Relaxed point defects in AgCa2LaF8 (I4/mmm)

Each is one defect in a periodic cell, named by the atoms that it adds and removes. Nearby atoms may have rearranged, and its site needn't be the most stable one. Unless it was free, the lattice is the bulk crystal's, which may come from another functional.

Na in place of one Ca atom (Ag5Ca9F40La5Na, charge +1), loosely relaxed in r2SCAN:
60
Lattice="8.3529 2.7843 -5.6569 -2.7843 8.3529 -5.6569 8.3529 2.7843 5.6569" pbc="T T T"
Ca 5.591 8.338 -8.472
Ca 8.355 11.151 -8.469
F 4.213 6.916 -7.173
F 9.838 12.453 -7.16
F 6.931 6.914 -7.147
F 1.437 9.753 -7.098
F 4.262 9.79 -7.135
F 6.959 9.753 -7.06
F 9.693 9.682 -6.991
La 5.598 5.564 -5.681
Ag 2.793 8.346 -5.655
La 11.138 11.121 -5.651
Ag 8.366 2.806 -5.619
Ag 8.35 8.328 -5.599
F 6.912 4.057 -4.323
F 4.144 4.156 -4.327
F 6.931 7.03 -4.292
F 12.58 9.719 -4.279
F 9.825 4.157 -4.227
F 4.193 6.905 -4.246
F 9.868 7.014 -4.244
F 4.211 9.743 -4.208
F 12.494 12.424 -4.154
F 9.77 12.527 -4.204
F -1.354 6.913 -4.114
F 1.347 6.939 -4.118
F 6.925 9.82 -4.084
F 9.825 9.83 -4.105
Ca 5.601 2.767 -2.83
Ca 2.753 5.546 -2.843
Na 8.464 5.589 -2.827
Ca 5.549 8.353 -2.837
Ca 11.143 8.359 -2.834
Ca 8.374 11.172 -2.801
F 4.12 4.114 -1.585
F 4.051 7.018 -1.564
F 12.608 6.988 -1.57
F 1.47 1.446 -1.486
F 1.424 4.131 -1.476
F 15.312 6.99 -1.49
F 6.927 4.147 -1.393
F 9.846 4.158 -1.358
F 6.833 7.07 -1.351
F 9.77 7.051 -1.415
F 4.174 9.734 -1.445
F 9.7 9.743 -1.422
F 6.935 9.821 -1.332
Ag 5.607 5.567 -0.057
La 2.798 2.784 -0.002
La 8.372 2.805 0.005
Ag 11.133 5.575 -0.041
La 8.36 8.35 0.018
F 4.271 4.193 1.337
F 4.161 1.456 1.486
F 7.045 4.119 1.505
F 9.742 4.16 1.484
F 7.02 6.986 1.498
F 9.706 7.001 1.485
Ca 5.611 2.771 2.802
Ca 8.38 5.565 2.83

Na in place of one Ca atom (Ag12Ca23F96La12Na, charge -1), relaxed in r2SCAN:
144
Lattice="-8.3529 -8.3529 -5.6569 8.3529 -8.3529 -5.6569 5.5686 -5.5686 11.3137" pbc="T T T"
Ag -0.003 -16.681 -11.28
F 1.491 -15.328 -9.868
Na 0.015 -13.922 -8.486
F 1.401 -15.416 -7.103
F 4.244 -12.488 -7.147
F -1.406 -12.423 -7.095
F 1.403 -12.424 -7.1
La 0 -16.679 -5.686
Ag -2.756 -13.922 -5.688
Ag 2.754 -13.924 -5.685
La -0.001 -11.162 -5.686
La 5.568 -11.14 -5.653
Ag -2.786 -8.351 -5.655
F 4.222 -18.058 -4.173
F 4.218 -15.364 -4.167
F 4.219 -12.492 -4.166
F 6.911 -12.508 -4.168
F -4.227 -9.794 -4.165
F -1.352 -9.791 -4.171
F 1.349 -9.789 -4.169
F 4.222 -9.795 -4.166
F 6.917 -9.821 -4.162
F 6.857 -6.978 -4.214
F -4.188 -6.917 -4.163
F -1.34 -6.91 -4.169
F 1.338 -6.914 -4.166
F 4.183 -6.915 -4.162
F 1.342 -15.36 -4.148
F -1.345 -12.484 -4.147
F 1.345 -12.484 -4.147
Ca 2.777 -16.715 -2.825
Ca 0 -13.922 -2.829
Ca 5.562 -13.935 -2.824
Ca 8.352 -11.152 -2.827
Ca -2.784 -11.139 -2.837
Ca 2.779 -11.139 -2.835
Ca -0.004 -8.366 -2.841
Ca -5.589 -8.338 -2.828
Ca 5.587 -8.338 -2.828
Ca -2.779 -5.569 -2.827
Ca 2.776 -5.568 -2.823
F 1.437 -18.138 -1.482
F 4.133 -18.146 -1.502
F 1.436 -15.265 -1.478
F 4.132 -15.274 -1.48
F 7.003 -15.28 -1.479
F -1.441 -12.574 -1.477
F 1.437 -12.571 -1.474
F 4.132 -12.578 -1.488
F 7.003 -12.592 -1.488
F -4.132 -9.704 -1.488
F -1.439 -9.704 -1.488
F 1.433 -9.704 -1.487
F 4.127 -9.703 -1.486
F 7.006 -9.738 -1.49
F 9.694 -9.736 -1.492
F -4.109 -7.007 -1.489
F -1.427 -7.013 -1.488
F 1.423 -7.014 -1.487
F 4.105 -7.008 -1.488
F -1.427 -4.132 -1.484
F 1.421 -4.132 -1.48
F 4.106 -4.132 -1.49
F 6.95 -7.063 -1.444
La 2.811 -19.489 0.033
Ag 0.008 -16.707 0.008
Ag 5.567 -16.737 0.036
La 2.785 -13.927 0.008
La 8.352 -13.929 0.008
Ag -0.004 -11.139 0.004
Ag 5.574 -11.131 0
Ag 11.129 -11.133 -0.002
La -2.789 -8.355 -0.003
La 2.784 -8.355 -0.001
Ag -0.003 -5.578 0.005
La 2.783 -2.788 0.003
F 7.065 -18.086 1.448
F 4.077 -18.088 1.45
F 1.436 -15.264 1.497
F 9.704 -15.268 1.493
F 4.135 -15.24 1.498
F 7.005 -15.245 1.5
F -1.441 -12.576 1.487
F 1.435 -12.573 1.493
F 4.13 -12.556 1.489
F 7.013 -12.562 1.489
F 9.703 -12.576 1.492
F -1.441 -9.707 1.485
F 1.431 -9.703 1.493
F 4.125 -9.7 1.495
F 7.005 -9.699 1.491
F 9.702 -9.701 1.485
F -1.44 -7.018 1.499
F 1.434 -7.016 1.495
F 4.129 -7.009 1.489
F 7.005 -7.005 1.507
F 1.437 -4.152 1.49
F 4.131 -4.139 1.487
F 1.432 -1.467 1.491
Ca 2.803 -16.72 2.834
Ca 8.338 -16.722 2.833
Ca 0 -13.914 2.841
Ca 5.572 -13.908 2.834
Ca 11.133 -13.915 2.845
Ca -2.789 -11.14 2.84
Ca 2.773 -11.133 2.842
Ca 8.368 -11.123 2.83
Ca -0.006 -8.368 2.842
Ca 5.577 -8.35 2.821
Ca 2.786 -5.574 2.827
F 1.345 -15.358 4.173
F 9.793 -15.361 4.171
F 4.226 -15.317 4.171
F 6.918 -15.319 4.17
F -1.348 -12.485 4.154
F 1.347 -12.481 4.173
F 4.223 -12.464 4.168
F 6.919 -12.462 4.167
F 9.789 -12.481 4.17
F 12.483 -12.484 4.154
F -1.347 -9.796 4.156
F 1.348 -9.788 4.175
F 4.223 -9.778 4.17
F 6.916 -9.778 4.17
F 1.348 -6.923 4.171
F 4.219 -6.919 4.169
F 6.913 -6.915 4.182
F 1.348 -4.238 4.169
F 4.218 -4.224 4.166
Ag 8.356 -13.919 5.655
La -0.027 -11.144 5.693
La 5.57 -11.129 5.659
Ag 2.778 -8.357 5.664
La 5.565 -5.565 5.659
F 4.229 -9.783 7.15
F 4.216 -4.224 7.141
F 1.383 -9.792 7.151
F 6.909 -9.784 7.154
F 9.757 -9.792 7.152
F 4.218 -6.914 7.153
F 6.912 -6.914 7.15
Ca 5.566 -8.345 8.496
F 4.133 -7.005 9.832
F 7.003 -7.003 9.828

O in place of one F atom (Ag5Ca10F39La5O, charge -1), loosely relaxed in r2SCAN:
60
Lattice="8.3529 2.7843 -5.6569 -2.7843 8.3529 -5.6569 8.3529 2.7843 5.6569" pbc="T T T"
Ca 5.568 8.354 -8.475
Ca 8.287 11.199 -8.421
F 6.943 9.673 -7.154
F 4.229 9.806 -7.182
F 9.918 12.468 -7.207
F 4.219 6.917 -7.136
F 6.898 6.871 -7.146
F 9.786 9.781 -7.127
La 5.558 5.532 -5.654
Ag -2.781 8.348 -5.654
La 11.152 11.129 -5.676
Ag 8.354 8.331 -5.635
Ag 2.813 8.402 -5.641
F 4.174 4.182 -4.226
F 6.897 4.194 -4.172
F 9.776 4.23 -4.228
F -1.363 6.936 -4.163
F 1.351 6.937 -4.164
F 4.223 6.891 -4.177
F 6.91 6.889 -4.173
F 9.811 6.917 -4.163
F 4.233 9.781 -4.158
F 6.956 9.783 -4.185
F 9.82 9.788 -4.155
F 12.503 9.789 -4.171
F 9.795 12.468 -4.191
F 12.481 12.474 -4.179
Ca 2.763 5.571 -2.855
Ca 5.594 8.36 -2.863
Ca 5.545 2.782 -2.848
Ca 8.401 5.505 -2.758
Ca 11.149 8.368 -2.824
Ca 8.361 11.139 -2.827
F 4.131 1.459 -1.505
F 1.416 4.139 -1.499
F 4.091 4.148 -1.531
F 6.888 4.151 -1.507
F 4.131 7.006 -1.517
F 7.006 7.023 -1.469
F 12.584 7 -1.515
F 15.274 6.983 -1.498
F 9.678 7.131 -1.525
F 4.202 9.689 -1.474
F 7.028 9.706 -1.509
F 9.722 9.767 -1.456
F 1.437 1.44 -1.432
O 9.677 4.112 -1.431
La 8.443 2.867 -0.089
Ag 11.004 5.435 -0.136
La 2.786 2.804 -0.008
Ag 5.571 5.581 -0.014
La 8.358 8.392 0.014
F 4.119 1.467 1.475
F 4.147 4.158 1.472
F 7.007 4.164 1.47
F 7.009 7.031 1.495
F 9.688 7.015 1.48
F 9.682 4.112 1.638
Ca 5.612 2.784 2.789
Ca 8.349 5.566 2.83

O in place of one F atom (Ag5Ca10F39La5O, charge +1), loosely relaxed in r2SCAN:
60
Lattice="8.3529 2.7843 -5.6569 -2.7843 8.3529 -5.6569 8.3529 2.7843 5.6569" pbc="T T T"
Ca 5.571 8.349 -8.469
Ca 8.348 11.181 -8.463
F 9.787 9.849 -7.162
F 4.182 6.936 -7.13
F 6.885 6.896 -7.144
F 4.232 9.785 -7.116
F 6.943 9.809 -7.134
La 5.517 5.53 -5.697
Ag 2.79 8.335 -5.634
Ag 8.316 8.361 -5.642
La 5.598 11.14 -5.633
La 11.169 11.115 -5.64
F 3.921 3.934 -4.652
F 9.714 4.209 -4.167
F 6.9 6.908 -4.216
F -1.36 6.951 -4.15
F 1.346 6.97 -4.194
F 4.217 9.733 -4.191
F 9.788 9.755 -4.212
F 12.517 9.775 -4.176
F 12.508 12.477 -4.163
F 6.743 4.211 -4.116
F 4.201 6.758 -4.137
F 9.8 6.905 -4.124
F 6.926 9.811 -4.139
F 9.797 12.424 -4.142
Ca 11.146 8.375 -2.869
Ca 5.562 2.695 -2.812
Ca 2.702 5.577 -2.824
Ca 8.334 5.574 -2.826
Ca 5.563 8.319 -2.845
Ca 8.364 11.116 -2.811
F 4.07 4.071 -1.698
F 12.603 7.02 -1.671
F 1.437 1.443 -1.512
F 7.024 4.129 -1.467
F 4.138 6.971 -1.478
F 7.031 6.995 -1.492
F 4.128 9.679 -1.5
F 6.968 9.697 -1.472
F 9.684 9.672 -1.515
F 4.145 1.383 -1.42
F 1.383 4.173 -1.426
F 12.579 4.254 -1.369
F 9.794 6.993 -1.375
F 15.303 6.968 -1.444
O 9.854 4.292 -1.285
Ag 11.001 5.442 -0.173
Ag 5.598 5.551 -0.063
La 2.772 2.78 -0.019
Ag 16.696 5.567 0.004
La 8.329 8.394 0.016
F 4.189 4.17 1.309
F 7.06 4.126 1.524
F 9.799 4.226 1.46
F 6.977 7.013 1.472
F 9.642 7.025 1.515
F 4.095 1.478 1.553
Ca 5.612 2.782 2.791
Ca 8.343 5.589 2.847

O in place of one F atom (Ag5Ca10F39La5O, atomic moments summing to 0.9 μB), loosely relaxed in r2SCAN:
60
Lattice="8.3529 2.7843 -5.6569 -2.7843 8.3529 -5.6569 8.3529 2.7843 5.6569" pbc="T T T"
Ca 5.561 8.357 -8.476
Ca 8.335 11.184 -8.439
F 6.884 6.891 -7.153
F 4.219 9.797 -7.161
F 6.915 9.786 -7.162
F 9.788 9.805 -7.162
F 4.197 6.915 -7.13
F 9.831 12.534 -7.101
La 5.534 5.522 -5.672
Ag 8.334 8.348 -5.651
La 11.157 11.106 -5.666
Ag 2.789 8.356 -5.648
F 4.04 4.048 -4.418
F 9.756 4.218 -4.161
F -1.359 6.937 -4.154
F 1.346 6.93 -4.179
F 6.908 6.9 -4.209
F 4.218 9.76 -4.186
F 6.92 9.801 -4.166
F 9.792 9.763 -4.189
F 12.493 9.787 -4.156
F 9.77 12.44 -4.192
F 12.48 12.476 -4.184
F 6.826 4.207 -4.148
F 4.22 6.817 -4.141
F 9.809 6.899 -4.135
Ca 5.542 2.742 -2.85
Ca 2.739 5.55 -2.854
Ca 5.572 8.331 -2.857
Ca 8.374 5.563 -2.791
Ca 11.14 8.362 -2.843
Ca 8.348 11.123 -2.825
F 4.095 4.102 -1.607
F 12.566 6.984 -1.568
F 1.424 1.436 -1.469
F 4.124 1.421 -1.48
F 1.408 4.141 -1.474
F 6.994 4.121 -1.513
F 4.137 6.968 -1.488
F 7.03 7.013 -1.505
F 15.269 6.98 -1.489
F 4.144 9.667 -1.51
F 6.984 9.702 -1.495
F 9.687 9.712 -1.499
F 9.748 7.049 -1.432
O 9.809 4.252 -1.304
Ag 11.026 5.464 -0.119
La 2.778 2.785 -0.009
La 8.384 2.813 -0.021
Ag 5.581 5.557 -0.036
Ag 16.69 5.566 0.006
La 8.33 8.391 0.008
F 4.157 4.148 1.411
F 4.107 1.455 1.516
F 7.024 4.135 1.495
F 9.735 4.172 1.531
F 6.983 7.017 1.477
F 9.657 6.992 1.477
Ca 5.595 2.774 2.799
Ca 8.337 5.573 2.835

Ba in place of one La atom (Ag5BaCa10F40La4, charge +1), loosely relaxed in r2SCAN:
60
Lattice="8.3529 2.7843 -5.6569 -2.7843 8.3529 -5.6569 8.3529 2.7843 5.6569" pbc="T T T"
Ca 5.581 8.323 -8.483
Ca 8.37 11.149 -8.484
F 4.214 6.847 -7.168
F 4.059 9.627 -7.184
F 7.067 9.644 -7.197
F 9.851 9.796 -7.16
F 6.881 6.863 -7.127
F 9.855 12.458 -7.132
La 5.522 5.512 -5.655
Ag 2.805 8.379 -5.652
Ag 8.319 8.383 -5.654
La 11.189 11.112 -5.647
F 4.111 4.112 -4.233
F 6.864 4.151 -4.19
F 9.654 4.202 -4.248
F 6.881 6.865 -4.189
F -1.338 6.979 -4.196
F 1.425 7.028 -4.23
F 9.667 6.98 -4.225
F 12.587 9.694 -4.232
F 9.829 12.46 -4.189
F 12.538 12.457 -4.182
F 4.217 6.852 -4.143
F 4.051 9.626 -4.094
F 7.068 9.642 -4.125
F 9.851 9.792 -4.15
Ca 5.522 2.76 -2.829
Ca 2.775 5.571 -2.829
Ca 8.304 5.593 -2.834
Ca 5.593 8.329 -2.824
Ca 11.125 8.351 -2.827
Ca 8.369 11.162 -2.832
F 9.837 4.291 -1.571
F 1.357 1.466 -1.475
F 4.063 1.461 -1.474
F 4.042 4.129 -1.507
F 6.824 4.279 -1.536
F 15.235 6.944 -1.462
F 7.018 7.057 -1.471
F 9.682 7.072 -1.51
F 7.031 9.773 -1.47
F 1.308 4.228 -1.425
F 4.235 6.938 -1.426
F 12.473 6.896 -1.433
F 4.24 9.716 -1.413
F 9.786 9.815 -1.419
La 2.707 2.808 -0.011
Ba 8.343 2.781 0
Ag 5.577 5.54 -0.003
Ag 11.09 5.542 -0.007
Ag 16.693 5.568 -0.002
La 8.362 8.411 -0.006
F 4.036 1.464 1.479
F 4.045 4.126 1.501
F 6.825 4.279 1.537
F 9.83 4.291 1.53
F 7.017 7.06 1.47
F 9.681 7.076 1.511
Ca 5.523 2.773 2.83
Ca 8.315 5.597 2.827

S in place of one F atom (Ag5Ca10F39La5S, charge -1), loosely relaxed in r2SCAN:
60
Lattice="8.3529 2.7843 -5.6569 -2.7843 8.3529 -5.6569 8.3529 2.7843 5.6569" pbc="T T T"
Ag 5.581 11.139 -11.299
Ca 8.424 11.074 -8.559
Ca 5.573 8.351 -8.517
F 10.115 12.298 -7.385
F 4.22 6.939 -7.173
F 6.898 6.893 -7.173
F 4.195 9.745 -7.153
F 6.873 9.717 -7.193
F 9.776 9.721 -7.13
La 5.555 5.588 -5.689
Ag 8.327 8.375 -5.686
La 11.136 11.142 -5.667
Ag 2.809 8.374 -5.648
La 5.545 11.085 -5.626
F 9.741 4.199 -4.259
F 9.76 6.932 -4.273
F 4.211 4.223 -4.158
F 6.856 4.241 -4.189
F -1.316 6.888 -4.196
F 1.399 6.883 -4.205
F 4.219 6.882 -4.161
F 6.875 6.943 -4.212
F 6.912 9.702 -4.176
F 9.792 9.79 -4.16
F 12.498 9.789 -4.196
F 12.5 12.484 -4.162
F 4.182 9.752 -4.071
F 9.85 12.446 -4.103
Ca 8.29 5.624 -2.902
Ca 11.137 8.387 -2.872
Ca 5.586 2.767 -2.807
Ca 2.766 5.57 -2.803
Ca 5.558 8.349 -2.806
Ca 8.351 11.117 -2.804
F 9.515 7.309 -1.751
F 4.122 1.476 -1.502
F 1.41 4.115 -1.5
F 4.107 4.147 -1.516
F 6.947 4.078 -1.516
F 4.1 7 -1.499
F 6.926 6.979 -1.486
F 15.256 6.998 -1.496
F 12.598 7.069 -1.548
F 7.05 9.666 -1.512
F 1.434 1.427 -1.412
F 4.284 9.689 -1.375
F 9.732 9.818 -1.421
S 10.018 4.444 -1.254
La 2.765 2.785 -0.009
Ag 5.567 5.543 -0.03
La 8.361 8.323 -0.026
Ag 11.273 5.693 0.206
F 4.124 1.443 1.405
F 6.93 4.133 1.462
F 4.108 4.15 1.471
F 6.99 6.99 1.467
F 9.658 7.038 1.559
F 9.542 3.958 1.746
Ca 5.564 2.811 2.8
Ca 8.332 5.543 2.829

S in place of one F atom (Ag5Ca10F39La5S, charge +1, atomic moments summing to 1.5 μB), loosely relaxed in r2SCAN:
60
Lattice="8.3529 2.7843 -5.6569 -2.7843 8.3529 -5.6569 8.3529 2.7843 5.6569" pbc="T T T"
Ca 8.446 10.96 -8.665
Ca 5.561 8.343 -8.523
F 4.209 6.887 -7.22
F 9.78 9.74 -7.16
F 6.88 9.869 -7.231
F 9.824 12.381 -7.25
F 6.909 6.95 -7.149
F 4.194 9.737 -7.101
La 5.547 5.616 -5.705
Ag 2.772 8.308 -5.684
Ag 8.334 8.402 -5.724
La 11.143 11.113 -5.655
Ag 8.318 2.801 -5.645
La 5.513 11.004 -5.556
F 9.744 6.941 -4.323
F 6.844 4.262 -4.212
F 1.375 6.775 -4.215
F -1.364 6.874 -4.234
F 4.192 6.871 -4.167
F 6.848 6.993 -4.247
F 1.345 9.727 -4.24
F 12.494 9.77 -4.217
F 9.776 12.535 -4.216
F 4.206 4.2 -4.119
F 9.758 4.179 -4.126
F 4.163 9.721 -4.097
F 6.908 9.729 -4.149
F 9.775 9.827 -4.147
F 12.465 12.48 -4.142
Ca 8.252 5.695 -3.022
Ca 11.106 8.376 -2.88
Ca 5.64 2.779 -2.778
Ca 2.796 5.554 -2.781
Ca 5.518 8.332 -2.792
Ca 8.326 11.121 -2.794
F 9.546 7.182 -1.696
F 4.11 1.466 -1.56
F 1.467 4.081 -1.568
F 7.276 4.089 -1.558
F 6.917 6.943 -1.523
F 4.102 6.999 -1.488
F 15.187 7.026 -1.526
F 6.967 9.671 -1.502
F 1.393 1.397 -1.407
F 4.204 4.134 -1.446
F 12.468 6.951 -1.385
F 4.123 9.726 -1.425
F 9.672 9.759 -1.441
S 10.158 4.526 -1.228
La 8.29 8.303 -0.063
La 2.782 2.756 -0.018
Ag 5.59 5.521 0.003
Ag 11.297 5.746 0.294
F 9.707 6.927 1.415
F 6.944 4.075 1.459
F 7.01 6.968 1.487
F 4.084 4.092 1.551
F 9.624 4.069 1.615
Ca 5.528 2.769 2.836
Ca 8.314 5.538 2.845

S in place of one F atom (Ag5Ca10F39La5S, atomic moments summing to 0.8 μB), loosely relaxed in r2SCAN:
60
Lattice="8.3529 2.7843 -5.6569 -2.7843 8.3529 -5.6569 8.3529 2.7843 5.6569" pbc="T T T"
Ca 8.472 11.044 -8.563
Ca 5.584 8.357 -8.508
F 10.067 12.352 -7.298
F 4.229 6.902 -7.198
F 6.918 6.927 -7.151
F 6.872 9.797 -7.198
F 4.194 9.737 -7.114
F 9.8 9.729 -7.122
La 5.565 5.605 -5.689
Ag 2.798 8.35 -5.656
Ag 8.336 8.405 -5.695
La 11.187 11.118 -5.656
Ag 8.354 2.806 -5.621
La 5.509 11.058 -5.588
F 9.752 6.949 -4.287
F 4.195 4.191 -4.168
F 9.738 4.208 -4.167
F 6.853 4.265 -4.187
F 1.397 6.834 -4.183
F -1.321 6.912 -4.196
F 4.213 6.875 -4.167
F 6.869 6.986 -4.222
F 6.907 9.754 -4.165
F 12.533 9.768 -4.202
F 9.787 12.512 -4.219
F 4.171 9.751 -4.073
F 9.811 9.826 -4.142
F 12.477 12.476 -4.127
Ca 8.258 5.691 -2.924
Ca 11.134 8.387 -2.873
Ca 5.598 2.769 -2.8
Ca 2.791 5.558 -2.795
Ca 5.551 8.361 -2.803
Ca 8.349 11.127 -2.809
F 9.566 7.271 -1.69
F 4.104 1.479 -1.548
F 1.437 4.104 -1.549
F 4.14 4.142 -1.479
F 7.024 4.072 -1.532
F 4.123 6.996 -1.506
F 6.931 6.989 -1.484
F 15.221 7.02 -1.509
F 7.038 9.686 -1.517
F 1.407 1.418 -1.424
F 12.51 6.976 -1.431
F 4.273 9.702 -1.373
F 9.723 9.814 -1.425
S 10.01 4.45 -1.258
La 2.76 2.775 -0.006
Ag 5.591 5.53 -0.014
La 8.332 8.352 -0.037
Ag 11.27 5.685 0.202
F 4.123 1.415 1.409
F 9.727 6.962 1.433
F 4.105 4.119 1.519
F 6.966 4.122 1.478
F 7.031 7.004 1.488
F 9.65 4.078 1.639
Ca 5.564 2.8 2.821
Ca 8.334 5.553 2.833

S in place of one F atom (Ag5Ca10F39La5S, charge +2, atomic moments summing to 0.9 μB), loosely relaxed in r2SCAN:
60
Lattice="8.3529 2.7843 -5.6569 -2.7843 8.3529 -5.6569 8.3529 2.7843 5.6569" pbc="T T T"
Ca 8.366 10.88 -8.797
Ca 5.546 8.33 -8.535
F 6.847 9.816 -7.263
F 6.906 6.922 -7.16
F 4.212 6.964 -7.16
F 9.754 9.82 -7.236
F 4.158 10.125 -7.107
Ag 8.357 8.414 -5.778
La 5.55 5.626 -5.67
Ag 2.773 8.339 -5.697
La 11.099 11.058 -5.637
La 5.621 10.942 -5.473
F 9.814 7.012 -4.357
F 1.353 6.727 -4.282
F -1.429 6.816 -4.299
F 6.866 7.04 -4.307
F 9.731 4.202 -4.172
F 1.342 9.704 -4.195
F 12.465 9.765 -4.191
F 12.412 12.45 -4.159
F 4.138 4.231 -4.128
F 4.187 6.88 -4.148
F 4.181 9.707 -4.112
F 6.949 9.684 -4.074
F 9.751 9.82 -4.131
F 6.79 4.319 -3.953
Ca 8.346 5.811 -3.111
Ca 5.476 2.712 -2.881
Ca 2.773 5.576 -2.787
Ca 5.475 8.301 -2.774
Ca 11.12 8.391 -2.844
Ca 8.298 11.076 -2.733
F 9.612 7.126 -1.675
F 4.092 1.408 -1.556
F 6.904 6.874 -1.592
F 1.502 4.089 -1.549
F 12.37 4.123 -1.529
F 15.19 6.996 -1.483
F 6.892 9.63 -1.456
F 3.949 9.687 -1.462
F 1.38 1.394 -1.38
F 4.27 4.105 -1.45
F 4.088 6.956 -1.439
F 12.485 6.98 -1.373
F 9.651 9.71 -1.431
S 10.459 4.423 -1.323
F 8.563 4.649 -1.13
La 8.261 8.226 -0.098
La 2.819 2.755 -0.017
Ag 5.574 5.512 0.031
Ag 16.599 5.577 0.016
Ag 11.216 5.799 0.298
F 6.974 4.054 1.441
F 12.495 4.176 1.391
F 6.959 6.929 1.48
F 9.64 6.909 1.455
F 4.106 4.098 1.552
F 9.672 4.069 1.628
Ca 5.535 2.789 2.8
Ca 8.317 5.524 2.865
